Relaxed surfaces of Ni13ZnGe8 (P3121)

Miller indices refer to the conventional cell with roughly a = 7.9 Å, c = 15.2 Å. A slab's termination, or an adsorbate's site, needn't be the most stable one. Unless it was free, the lattice is the bulk crystal's, which may come from another functional.

A (11-20) slab (72 Ge, 117 Ni and 9 Zn atoms), relaxed in r2SCAN with the first 66 atoms held:
198
Lattice="13.5132 0 0 0 15.0626 0 0 0 24.1811" pbc="T T F"
Ge 1.271 11.232 10.891
Ge 12.242 13.872 10.891
Ni 3.438 0 11.141
Ni 10.131 0.007 11.134
Ge 1.14 1.172 11.113
Ge 7.624 1.19 11.088
Ni 12.338 1.27 11.085
Ni 3.413 2.513 11.087
Zn 10.156 2.51 11.094
Ni 7.939 3.671 11.095
Ge 5.632 3.849 11.091
Ge 12.706 3.758 11.094
Ni 3.404 5.028 11.096
Ni 10.109 5.014 11.096
Ge 7.881 6.193 11.091
Ge 0.807 6.284 11.094
Ni 5.574 6.371 11.095
Zn 3.357 7.531 11.094
Ni 10.1 7.529 11.087
Ni 1.175 8.772 11.085
Ge 5.89 8.851 11.088
Ge 12.373 8.87 11.113
Ni 3.383 10.035 11.134
Ni 10.075 10.042 11.141
Ni 5.674 11.312 11.075
Ni 3.379 12.55 11.146
Ni 10.134 12.555 11.146
Ni 7.84 13.793 11.075
Ni 12.405 11.392 11.161
Ni 1.108 13.712 11.161
Ge 8.031 11.305 11.389
Ge 5.482 13.8 11.389
Ge 4.675 1.263 12.787
Ge 2.137 3.827 12.8
Ge 11.376 6.215 12.8
Ge 8.839 8.779 12.787
Ni 6.709 0 13.029
Ni 9.047 1.35 13.014
Ni 0.034 2.508 13.036
Ni 6.786 2.51 13.04
Ni 11.256 3.729 12.974
Ni 0 5.021 12.987
Ni 2.257 6.313 12.974
Ni 6.727 7.531 13.04
Ni 13.479 7.534 13.036
Ni 4.466 8.692 13.014
Ni 6.804 10.042 13.029
Ni 13.491 10.049 13.039
Ni 0.022 15.056 13.039
Ni 2.321 1.292 13.102
Ni 4.498 3.751 13.11
Ni 6.757 5.021 13.111
Ni 9.015 6.291 13.11
Ni 11.192 8.75 13.102
Ge 4.492 11.213 13.066
Ge 10.981 11.235 13.086
Ni 2.178 11.334 13.094
Zn 0 12.552 13.081
Ni 6.757 12.552 13.09
Ni 11.335 13.771 13.094
Ge 2.532 13.869 13.086
Ge 9.021 13.891 13.066
Ge 11.426 1.194 13.285
Ge 8.895 3.83 13.29
Ge 4.618 6.211 13.29
Ge 2.087 8.848 13.285
Ge 8.122 11.226 6.909
Ge 5.391 13.878 6.909
Zn 3.434 2.481 6.952
Zn 10.079 7.561 6.952
Ge 1.162 1.132 7.059
Ge 8.104 1.112 7.082
Ni 5.756 1.228 7.147
Ge 5.752 3.714 7.101
Ge 12.245 3.962 7.054
Ge 1.269 6.08 7.054
Ge 7.761 6.327 7.101
Ni 7.757 8.814 7.147
Ge 5.409 8.93 7.082
Ge 12.351 8.91 7.059
Ni 5.743 11.501 7.149
Ni 7.77 13.603 7.149
Ni 1.052 3.534 7.176
Ni 12.461 6.508 7.176
Ni 12.492 11.3 7.2
Ni 1.021 13.804 7.2
Ge 1.319 11.365 7.322
Ge 12.194 13.74 7.322
Ni 3.419 0.052 7.383
Ni 10.137 2.538 7.367
Ni 3.274 4.885 7.413
Ni 10.239 5.156 7.413
Ni 3.376 7.504 7.367
Ni 10.094 9.99 7.383
Ni 3.342 10.116 7.416
Ni 10.171 14.989 7.416
Ni 10.166 12.524 7.458
Ni 3.347 12.58 7.458
Ge 11.496 1.274 8.786
Ge 8.855 3.848 8.83
Ge 4.659 6.194 8.83
Ge 2.017 8.767 8.786
Ni 6.757 5.021 8.968
Ni 6.847 0.005 9.087
Ni 13.483 0 9.132
Ni 6.785 2.52 9.132
Ni 4.506 3.647 9.147
Ni 0 5.021 9.113
Ni 9.007 6.395 9.147
Ni 6.728 7.522 9.132
Ni 0.03 10.042 9.132
Ni 6.667 10.036 9.087
Ge 11.249 11.19 9.15
Zn 6.757 12.552 9.132
Ge 2.264 13.915 9.15
Ni 2.307 1.392 9.166
Ni 0.059 2.503 9.196
Ni 13.454 7.538 9.196
Ni 11.206 8.65 9.166
Ge 4.317 11.239 9.165
Ni 0 12.552 9.188
Ge 9.196 13.866 9.165
Ge 4.684 1.187 9.262
Ni 9.063 1.299 9.265
Ni 11.298 3.737 9.262
Ge 2.142 3.841 9.308
Ge 11.371 6.201 9.308
Ni 2.216 6.305 9.262
Ni 4.45 8.743 9.265
Ge 8.829 8.854 9.262
Ni 8.88 11.302 9.269
Ni 4.633 13.802 9.269
Ni 5.532 1.259 14.903
Ni 1.232 3.713 14.919
Ni 12.281 6.329 14.919
Ni 7.981 8.782 14.903
Ge 8.037 11.214 14.9
Ni 12.417 11.338 14.922
Ni 1.096 13.766 14.922
Ge 5.476 13.891 14.9
Ge 7.896 1.141 15.031
Ge 0.952 1.195 15.01
Zn 3.393 2.516 15.033
Ni 10.19 2.49 14.978
Ge 5.84 3.77 15.027
Ge 12.366 3.845 15.012
Ni 3.454 5.042 15.025
Ni 10.06 5 15.025
Ge 1.147 6.197 15.012
Ge 7.674 6.272 15.027
Zn 10.12 7.526 15.033
Ni 3.323 7.552 14.978
Ge 12.561 8.847 15.01
Ge 5.617 8.901 15.031
Ni 3.341 10.051 15.042
Ni 5.672 11.438 15.006
Ni 3.404 12.553 14.994
Ni 10.109 12.551 14.994
Ni 7.841 13.666 15.006
Ni 10.173 15.054 15.042
Ni 10.198 10.044 15.13
Ni 3.315 15.06 15.13
Ge 1.346 11.312 15.401
Ge 12.168 13.792 15.401
Ni 6.831 2.494 16.727
Ni 13.474 2.537 16.729
Ni 6.757 5.021 16.742
Ni 0.039 7.505 16.729
Ni 6.682 7.548 16.727
Ni 13.495 0.08 16.768
Ni 0 5.021 16.789
Ni 0.018 9.962 16.768
Ni 6.789 10.101 16.793
Ni 6.724 15.004 16.793
Ge 11.459 1.331 16.853
Ge 8.808 3.792 16.868
Ge 4.705 6.25 16.868
Ge 2.055 8.711 16.853
Ni 0 12.552 16.858
Ni 9.129 1.292 16.979
Ni 2.37 1.495 17.016
Ni 4.381 3.639 16.976
Ni 11.147 3.793 16.981
Ni 2.366 6.249 16.981
Ni 9.133 6.403 16.976
Ni 11.143 8.547 17.016
Ni 4.384 8.75 16.979
Ni 9.083 11.425 17.021
Ni 4.43 13.68 17.021
Ge 11.437 11.14 17.103
Ge 4.507 11.189 17.086
Ge 9.007 13.916 17.086
Ge 2.076 13.964 17.103
Ge 4.733 1.162 17.218
Ge 8.78 8.879 17.218
Zn 6.757 12.552 17.226
Ge 1.999 3.85 17.278
Ge 11.514 6.191 17.278

A (10-13) slab (72 Ge, 117 Ni and 9 Zn atoms), relaxed in r2SCAN with the first 66 atoms held:
198
Lattice="7.8018 0 0 3.9009 25.2537 0 0 0 25.041" pbc="T T F"
Ge 7.831 18.723 11.02
Ni 9.721 14.295 11.124
Ni 5.84 5.846 11.247
Ge 7.532 9.902 11.233
Ni 5.906 14.323 11.203
Ge 3.91 18.521 11.197
Ni 9.731 22.639 11.179
Ge 4.134 1.573 11.258
Ge 7.545 1.57 11.255
Ge 4.129 9.947 11.286
Ni 5.886 20.162 11.438
Ni 1.94 3.253 11.483
Ni 5.841 3.303 11.464
Ni 3.881 7.461 11.496
Ni 7.785 7.463 11.491
Ni 5.886 11.648 11.509
Ni 1.978 11.695 11.465
Ni 3.935 15.905 11.473
Zn 7.826 15.905 11.473
Ni 9.78 20.114 11.482
Ni 3.881 24.348 11.451
Ni 7.785 24.346 11.456
Ni 1.939 0.71 11.7
Ge 3.644 4.986 11.691
Ge 8.035 4.983 11.689
Ge 3.91 13.288 11.75
Ni 5.906 17.486 11.744
Ge 4.129 21.862 11.661
Ge 7.532 21.908 11.714
Ni 1.929 9.17 11.768
Ni 9.721 17.514 11.823
Ge 7.831 13.087 11.927
Ge 9.74 24.419 12.956
Ge 5.833 7.578 13.05
Ni 7.847 20.036 13.141
Ni 3.954 3.136 13.161
Ni 7.719 3.149 13.179
Ge 1.957 7.37 13.228
Ni 3.938 11.503 13.226
Ge 10.035 15.625 13.235
Ni 3.858 20.046 13.206
Ge 5.836 24.218 13.219
Ge 5.636 15.672 13.291
Ni 3.955 0.566 13.488
Ni 7.733 0.566 13.488
Ni 1.931 4.746 13.507
Zn 5.839 4.758 13.501
Ni 3.883 8.971 13.507
Ni 7.775 9.022 13.46
Ni 5.891 13.194 13.491
Ni 9.792 13.192 13.486
Ni 3.874 17.364 13.517
Ni 7.784 17.415 13.47
Ni 5.832 21.64 13.47
Zn 9.74 21.628 13.476
Ge 1.735 10.715 13.686
Ge 6.134 10.761 13.742
Ge 5.858 19.016 13.749
Ge 1.935 2.168 13.758
Ni 7.759 6.341 13.771
Ni 3.947 6.35 13.836
Ni 7.839 14.883 13.751
Ni 3.818 23.238 13.798
Ni 7.855 23.25 13.816
Ge 9.734 18.808 13.927
Ge 5.839 1.967 14.021
Ge 3.909 24.142 7.149
Ge 7.919 7.017 7.162
Ge 3.78 7.07 7.188
Ge 3.726 15.397 7.175
Ge 7.939 15.395 7.243
Zn 3.921 21.407 7.235
Ge 7.8 23.959 7.162
Ni 1.911 2.788 7.322
Ge 7.513 2.031 7.45
Ni 1.935 11.265 7.416
Ge 7.851 18.724 7.407
Ni 5.741 19.757 7.386
Ni 9.947 19.754 7.439
Ni 5.822 0.237 7.479
Ge 4.098 1.999 7.466
Ni 3.938 4.474 7.528
Ni 7.742 4.495 7.518
Ni 5.813 8.711 7.508
Ge 4.107 10.411 7.495
Ge 7.56 10.409 7.5
Ni 3.872 12.917 7.549
Ni 9.739 16.984 7.507
Ni 5.994 17.11 7.502
Ni 1.985 0.14 7.574
Ni 1.935 8.503 7.567
Ni 7.798 12.913 7.571
Ni 7.853 21.155 7.644
Ge 3.943 18.324 7.662
Ni 9.78 22.915 7.715
Ni 5.84 6.219 7.767
Ni 5.818 14.653 7.83
Ni 5.835 22.882 7.758
Ge 1.938 4.637 8.75
Ge 5.845 12.633 8.916
Ge 9.735 13.055 8.918
Ge 5.843 4.274 8.98
Ni 7.806 8.595 9.135
Ni 3.88 0.282 9.198
Ni 7.825 0.315 9.193
Ni 3.835 8.658 9.19
Ni 7.858 17.036 9.208
Ge 6.125 21.079 9.235
Ge 9.561 21.121 9.263
Ni 5.83 1.844 9.403
Ni 3.895 22.86 9.45
Zn 1.955 1.827 9.469
Ni 3.815 6.004 9.485
Ni 7.856 5.984 9.498
Zn 1.899 10.179 9.497
Ni 5.846 10.171 9.49
Ni 3.896 14.39 9.512
Ni 7.78 14.42 9.528
Ni 5.787 18.525 9.533
Ni 9.908 18.515 9.536
Ni 7.77 22.864 9.486
Ge 5.819 7.58 9.729
Ge 5.658 16.114 9.66
Ge 10.029 16.117 9.662
Ni 3.943 20.299 9.653
Ge 9.759 24.428 9.698
Ni 3.821 3.436 9.82
Ni 7.863 3.417 9.808
Ni 3.854 11.734 9.756
Ge 1.93 7.399 9.906
Ni 7.828 11.809 9.857
Ge 5.832 24.25 9.854
Ni 5.829 8.854 15.115
Ge 3.937 13.275 15.077
Ni 2.006 8.918 15.206
Ge 3.644 4.552 15.318
Ge 8.01 4.55 15.302
Ge 7.828 13.102 15.253
Ni 5.843 17.213 15.274
Ge 4.089 21.428 15.308
Ge 7.59 21.424 15.295
Ni 1.928 0.45 15.372
Ni 3.775 2.156 15.443
Ni 7.875 2.154 15.431
Ni 5.876 6.254 15.441
Ni 4.03 19.01 15.431
Ni 7.655 19.021 15.416
Ni 1.972 6.278 15.465
Zn 3.947 10.465 15.476
Ni 7.817 10.454 15.541
Ni 5.882 14.668 15.503
Ni 9.801 14.658 15.464
Ni 9.741 22.967 15.516
Ni 5.836 23.124 15.489
Ge 3.661 16.434 15.719
Ge 8.022 16.387 15.678
Ge 7.997 24.785 15.703
Ge 11.467 24.778 15.689
Ni 5.819 3.662 15.82
Ni 2.001 11.979 15.759
Ni 5.85 12.016 15.8
Ni 9.743 20.39 15.767
Ge 7.816 8.009 16.039
Ge 3.928 7.617 16.069
Ni 7.834 5.999 17.142
Ni 3.942 14.621 17.185
Ni 7.794 14.609 17.242
Ge 5.841 19.091 17.214
Ni 3.932 22.996 17.225
Ni 7.745 22.981 17.216
Ge 1.934 2.304 17.299
Ni 9.733 16.338 17.314
Ni 9.734 24.735 17.293
Ni 5.868 7.749 17.408
Ni 1.985 7.753 17.424
Ni 3.891 12.117 17.39
Ni 3.748 0.889 17.533
Ni 7.916 0.876 17.527
Ni 7.716 3.546 17.476
Ni 3.91 3.682 17.48
Ge 6.135 10.234 17.497
Ge 1.764 10.257 17.485
Ni 7.856 12.027 17.486
Ni 7.662 17.739 17.517
Ni 3.835 20.467 17.495
Ni 7.848 20.462 17.485
Ge 5.826 1.942 17.553
Ni 3.941 9.434 17.578
Ni 4.022 17.753 17.575
Ge 9.742 18.767 17.563
Zn 5.852 16.108 17.721
Zn 5.839 24.513 17.736
Ge 2.125 5.265 17.8
Ge 5.704 5.296 17.752
Ge 5.869 13.397 17.839
Ge 9.774 13.56 17.784
Ge 5.838 21.792 17.84
Ge 9.742 22 17.802

A (01-13) slab (72 Ge, 117 Ni and 9 Zn atoms), relaxed in r2SCAN with the first 66 atoms held:
198
Lattice="7.8018 0 0 -3.9009 25.2537 0 0 0 25.1497" pbc="T T F"
Ge 1.938 5.884 11.043
Ge 1.932 14.393 11.02
Ni -0.043 1.962 11.128
Ni 3.947 1.902 11.156
Ge 5.836 6.193 11.159
Ni -0.083 10.372 11.194
Ni 3.954 10.358 11.211
Ge -1.944 14.624 11.168
Ni 3.938 18.853 11.241
Ge -1.668 23.095 11.322
Ge 1.735 23.136 11.261
Ni 1.985 0.235 11.527
Ni -0.017 4.469 11.545
Ni 3.881 4.463 11.544
Ni 5.841 8.684 11.541
Ni 5.879 0.291 11.559
Ni 1.94 8.718 11.584
Ni -0.02 12.939 11.581
Ni 3.884 12.933 11.58
Ni 1.978 17.111 11.566
Ni -1.916 17.167 11.598
Ni 0.034 21.328 11.562
Zn 3.925 21.328 11.562
Ge -1.668 19.561 11.803
Ni 0.053 7.045 11.913
Ni 3.818 7.03 11.931
Ge 1.735 19.52 11.864
Ni 3.938 23.803 11.884
Ge 1.957 2.778 11.957
Ge 1.935 11.209 11.966
Ni 3.858 15.44 11.997
Ni 0.046 15.5 11.969
Ge 5.833 3.009 12.105
Ge 5.839 11.518 12.082
Ge 3.93 0.25 13.025
Ge 0.009 0.478 13.167
Ni 1.939 13.167 13.199
Ni -1.982 21.457 13.204
Ni 2.005 21.525 13.155
Ni 1.929 4.695 13.259
Ge -0.257 8.985 13.261
Ge 4.134 8.986 13.257
Ge -0.27 17.406 13.349
Ge 4.129 17.444 13.291
Ni -0.027 19.793 13.549
Ni -0.027 3.033 13.606
Ni 3.883 2.973 13.57
Zn 1.938 7.187 13.565
Ni 5.832 7.177 13.555
Ni -0.069 11.413 13.577
Ni 3.955 11.413 13.577
Ni -1.97 15.648 13.6
Zn 1.938 15.639 13.59
Ni 3.883 19.852 13.585
Ni -1.911 24.038 13.579
Ni 1.99 24.041 13.576
Ge -0.27 5.419 13.805
Ge 4.129 5.382 13.864
Ge -0.257 13.84 13.894
Ge 4.134 13.839 13.897
Ni 1.929 18.13 13.896
Ni 2.005 1.3 14
Ni 5.82 1.368 13.951
Ni 1.939 9.658 13.956
Ge 0.009 22.347 13.988
Ge 3.93 22.575 14.13
Ge 5.846 0.715 7.064
Ge 5.848 9.185 7.074
Ge 1.95 0.531 7.239
Ge -2.201 17.718 7.237
Ge 1.951 8.978 7.27
Ge 2.282 17.767 7.258
Ni -0.078 21.76 7.307
Ni -0.004 4.875 7.37
Ni 3.902 4.868 7.383
Ge 5.848 6.018 7.443
Ni 0 13.372 7.408
Zn -0.004 15.794 7.429
Ge 2.255 14.183 7.539
Ni 3.979 21.712 7.54
Ge 1.96 22.734 7.491
Ni 0.046 24.419 7.529
Ge 1.952 6.058 7.631
Ni 0.019 7.539 7.584
Ni 3.889 7.556 7.583
Ge 5.575 14.137 7.645
Ni 3.915 16.031 7.59
Ni -1.885 20.03 7.616
Ni 1.926 20.13 7.628
Ni 3.859 24.416 7.574
Ni 5.851 3.297 7.706
Ni 1.944 3.393 7.686
Ni 5.908 11.666 7.714
Ni 1.916 11.803 7.708
Ni 3.869 1.658 7.847
Ge -1.944 22.959 7.787
Ni 0.022 1.637 7.862
Ni 0.025 9.993 8.006
Ni 3.877 10.002 8.014
Ni 0.043 18.16 7.962
Ge 3.92 19.872 8.886
Ge 3.745 12.065 9.082
Ni -1.885 16.088 9.109
Ni 1.873 16.054 9.086
Ge 0.03 20.265 9.073
Ge 3.703 3.545 9.238
Ge 0.173 3.551 9.222
Ni 5.852 7.656 9.192
Ni 1.938 24.391 9.243
Ge 0.183 12.007 9.259
Zn 5.841 1.683 9.537
Ni 3.85 14.43 9.536
Ni 1.94 1.761 9.558
Ni 0.068 6.021 9.588
Ni 3.817 6.031 9.59
Zn 5.835 10.159 9.598
Ni 1.949 10.267 9.629
Ni -0.021 14.479 9.641
Ni -1.899 18.589 9.613
Ni 1.948 18.614 9.624
Ni -0.075 22.892 9.599
Ni 3.99 22.902 9.618
Ge 0.211 0.007 9.822
Ge 3.655 0.01 9.757
Ge 0.254 8.413 9.851
Ge 3.647 8.412 9.865
Ni 5.829 12.752 9.905
Ge 3.891 16.929 9.92
Ni -1.994 21.179 9.876
Ni 2.046 21.173 9.943
Ni 5.837 4.227 9.984
Ge 0.023 17.117 10.121
Ge -1.963 19.827 15.028
Ge 5.842 11.378 15.077
Ni 0.054 7.365 15.205
Ni 3.814 7.361 15.16
Ge 1.939 11.617 15.21
Ni 0.045 15.756 15.241
Ni 3.834 15.775 15.221
Ni 0.036 24.265 15.191
Ge 1.736 3.26 15.305
Ge 6.099 3.262 15.348
Ge 1.969 20.001 15.253
Ni 0.009 1.462 15.546
Ni 1.86 5.627 15.509
Ni 5.941 5.634 15.527
Ni -0.047 9.929 15.509
Ni 3.923 9.916 15.517
Ni -1.968 14.1 15.532
Ni 3.903 18.333 15.534
Ni -1.906 22.489 15.514
Zn 3.928 1.569 15.564
Ni 1.95 14.113 15.599
Ni -0.019 18.338 15.55
Ni 1.982 22.516 15.61
Ni 3.915 4.128 15.883
Ge -2.127 24.942 15.902
Ge 5.83 8.242 16.047
Ni -0.081 12.516 15.973
Ni 3.965 12.495 15.988
Ni 3.988 20.912 16.038
Ge -1.959 16.695 16.053
Ni -0.066 20.84 16.052
Ge 2.114 24.885 16.059
Ge 1.943 8.648 16.25
Ge 1.942 16.873 16.29
Ni 1.926 1.681 17.187
Ni 5.881 1.657 17.19
Ni 5.826 10.297 17.227
Ni -1.961 18.801 17.172
Ge -0.004 5.575 17.346
Ni 3.849 0.016 17.423
Ni -3.87 25.126 17.434
Ni 1.986 4.133 17.549
Ni 3.931 8.381 17.498
Ni -0.052 8.47 17.504
Ni 1.939 12.47 17.515
Ge 0.296 14.422 17.479
Ge 3.6 14.429 17.455
Ni -0.064 16.851 17.509
Ni 3.954 16.855 17.505
Ge 0.27 22.809 17.479
Ni 5.813 4.112 17.59
Ni 1.888 6.805 17.59
Ni 1.95 20.904 17.556
Ge 3.602 22.752 17.62
Ge 3.897 5.765 17.664
Zn -1.959 12.688 17.701
Zn -1.946 21.16 17.719
Ni 5.923 6.762 17.824
Ni -1.953 15.115 17.801
Ni -1.949 23.582 17.756
Ge -0.001 2.723 17.895
Ge 0.253 10.813 17.865
Ge 3.59 10.763 17.863
Ge 0.282 19.194 17.905
Ge 3.607 19.209 17.885
Ge 3.908 2.543 18.056

A (11-20) slab (72 Ge, 117 Ni and 9 Zn atoms), relaxed in r2SCAN with the first 66 atoms held:
198
Lattice="13.5132 0 0 0 15.0626 0 0 0 24.2849" pbc="T T F"
Ge 4.675 1.263 10.891
Ge 2.137 3.827 10.904
Ge 11.376 6.215 10.904
Ge 8.839 8.779 10.891
Ni 6.709 0 11.134
Ni 9.047 1.35 11.118
Ni 0.034 2.508 11.141
Ni 6.786 2.51 11.144
Ni 11.256 3.729 11.078
Ni 0 5.021 11.092
Ni 2.257 6.313 11.078
Ni 6.727 7.531 11.144
Ni 13.479 7.534 11.141
Ni 4.466 8.692 11.118
Ni 6.804 10.042 11.134
Ni 13.491 10.049 11.143
Ni 0.022 15.056 11.143
Ni 2.321 1.292 11.207
Ni 4.498 3.751 11.214
Ni 6.757 5.021 11.216
Ni 9.015 6.291 11.214
Ni 11.192 8.75 11.207
Ge 4.492 11.213 11.17
Ge 10.981 11.235 11.19
Ni 2.178 11.334 11.198
Zn 0 12.552 11.185
Ni 6.757 12.552 11.195
Ni 11.335 13.771 11.198
Ge 2.532 13.869 11.19
Ge 9.021 13.891 11.17
Ge 11.426 1.194 11.389
Ge 8.895 3.83 11.394
Ge 4.618 6.211 11.394
Ge 2.087 8.848 11.389
Ge 8.028 11.232 12.896
Ge 5.485 13.872 12.896
Ni 3.374 0.007 13.139
Ni 10.195 0 13.146
Ge 0.867 1.19 13.093
Ge 7.897 1.172 13.118
Ni 5.581 1.27 13.09
Zn 3.399 2.51 13.099
Ni 10.169 2.513 13.092
Ni 1.182 3.671 13.1
Ge 5.95 3.758 13.099
Ge 12.389 3.849 13.096
Ni 3.352 5.014 13.101
Ni 10.161 5.028 13.101
Ge 1.125 6.193 13.096
Ge 7.564 6.284 13.099
Ni 12.331 6.371 13.1
Ni 3.344 7.529 13.092
Zn 10.114 7.531 13.099
Ni 7.932 8.772 13.09
Ge 5.616 8.87 13.118
Ge 12.646 8.851 13.093
Ni 3.318 10.042 13.146
Ni 10.139 10.035 13.139
Ni 12.43 11.312 13.08
Ni 1.083 13.793 13.08
Ni 5.649 11.392 13.166
Ni 10.135 12.55 13.151
Ni 3.378 12.555 13.151
Ni 7.865 13.712 13.166
Ge 1.275 11.305 13.394
Ge 12.238 13.8 13.394
Ge 11.562 1.344 6.935
Ge 1.951 8.698 6.935
Ge 8.753 3.827 6.954
Ge 4.76 6.215 6.954
Zn 6.757 12.552 7.041
Ge 11.432 11.158 7.122
Ge 2.081 13.946 7.122
Ge 4.721 1.212 7.245
Ni 2.392 1.386 7.237
Ni 9.197 1.37 7.166
Ni 4.402 3.719 7.197
Ni 11.14 3.766 7.225
Ni 2.374 6.275 7.225
Ni 9.111 6.323 7.197
Ni 4.316 8.672 7.166
Ni 11.121 8.655 7.237
Ge 8.792 8.83 7.245
Ge 4.49 11.186 7.193
Ge 9.023 13.919 7.193
Ge 2.07 3.812 7.309
Ge 11.443 6.229 7.309
Ni 9.102 11.392 7.259
Ni 4.411 13.712 7.259
Ni 0.036 0.057 7.42
Ni 6.757 5.021 7.393
Ni 13.478 9.985 7.42
Ni 0 12.552 7.424
Ni 0.103 2.53 7.477
Ni 6.713 2.49 7.486
Ni 0 5.021 7.469
Ni 13.41 7.512 7.477
Ni 6.8 7.551 7.486
Ni 6.825 10.104 7.47
Ni 6.688 15 7.47
Ge 1.358 11.244 8.857
Ge 12.156 13.86 8.857
Zn 10.153 2.51 9.131
Zn 3.36 7.532 9.131
Ni 3.435 0.007 9.224
Ge 1.153 1.163 9.203
Ge 7.74 1.174 9.151
Ni 3.406 2.508 9.221
Ge 5.611 3.84 9.167
Ge 12.6 3.757 9.181
Ni 3.35 5.001 9.198
Ni 10.164 5.041 9.198
Ge 7.902 6.201 9.167
Ge 0.913 6.284 9.181
Ni 10.107 7.534 9.221
Ge 5.773 8.868 9.151
Ge 12.36 8.879 9.203
Ni 10.078 10.034 9.224
Ni 3.463 10.067 9.186
Ni 10.05 15.038 9.186
Ni 12.286 1.237 9.273
Ni 7.978 3.718 9.283
Ni 5.536 6.323 9.283
Ni 1.227 8.805 9.273
Ni 5.683 11.408 9.254
Ni 12.378 11.393 9.312
Ni 10.11 12.543 9.277
Ni 3.403 12.561 9.277
Ni 1.135 13.712 9.312
Ni 7.831 13.696 9.254
Ge 8.022 11.252 9.364
Ge 5.491 13.853 9.364
Ni 4.535 3.729 14.922
Ge 8.888 3.847 14.877
Ge 4.625 6.195 14.877
Ni 8.978 6.313 14.922
Ni 13.486 -0.001 15.002
Ge 11.424 1.235 14.953
Ni 2.254 1.356 14.977
Ni 9.082 1.41 15.047
Ni 6.796 2.518 15.002
Ni 13.504 2.531 15.028
Ni 11.259 3.7 15.039
Ni 2.254 6.342 15.039
Ni 0.009 7.51 15.028
Ni 6.717 7.524 15.002
Ni 4.431 8.632 15.047
Ni 11.259 8.686 14.977
Ge 2.089 8.807 14.953
Ni 0.027 10.043 15.002
Ni 8.873 11.27 15.009
Ni 4.64 13.835 15.009
Ni 6.876 0.029 15.078
Ni 6.757 5.021 15.085
Ni 6.637 10.013 15.078
Ge 4.347 11.229 15.118
Ge 11.261 11.2 15.091
Ni 0 12.552 15.067
Ge 2.252 13.904 15.091
Ge 9.166 13.875 15.118
Zn 6.757 12.552 15.171
Ge 4.762 1.206 15.406
Ge 2.087 3.837 15.378
Ge 11.426 6.205 15.378
Ge 8.751 8.835 15.406
Ni 0 5.021 15.638
Ni 10.216 0.034 16.796
Ni 3.435 2.535 16.822
Ni 10.006 4.877 16.775
Ni 3.507 5.165 16.775
Ni 10.079 7.507 16.822
Ni 3.297 10.008 16.796
Ni 3.321 12.539 16.767
Ni 10.192 12.565 16.767
Ni 10.117 10.084 16.855
Ni 3.396 15.02 16.855
Ni 12.584 1.11 17.044
Ni 7.814 3.524 17.022
Ni 5.699 6.518 17.022
Ni 0.929 8.932 17.044
Ge 7.883 1.11 17.11
Ge 12.476 3.524 17.119
Ge 5.5 3.946 17.125
Ge 8.013 6.096 17.125
Ge 1.038 6.518 17.119
Ge 5.631 8.931 17.11
Ge 1.349 11.31 17.096
Ni 5.794 11.344 17.122
Ni 12.526 11.395 17.055
Ni 0.987 13.709 17.055
Ni 7.719 13.761 17.122
Ge 12.164 13.794 17.096
Ge 1.388 1.122 17.196
Ge 12.125 8.92 17.196
Zn 10.154 2.463 17.255
Zn 3.36 7.579 17.255
Ge 8.157 11.355 17.358
Ge 5.356 13.749 17.358
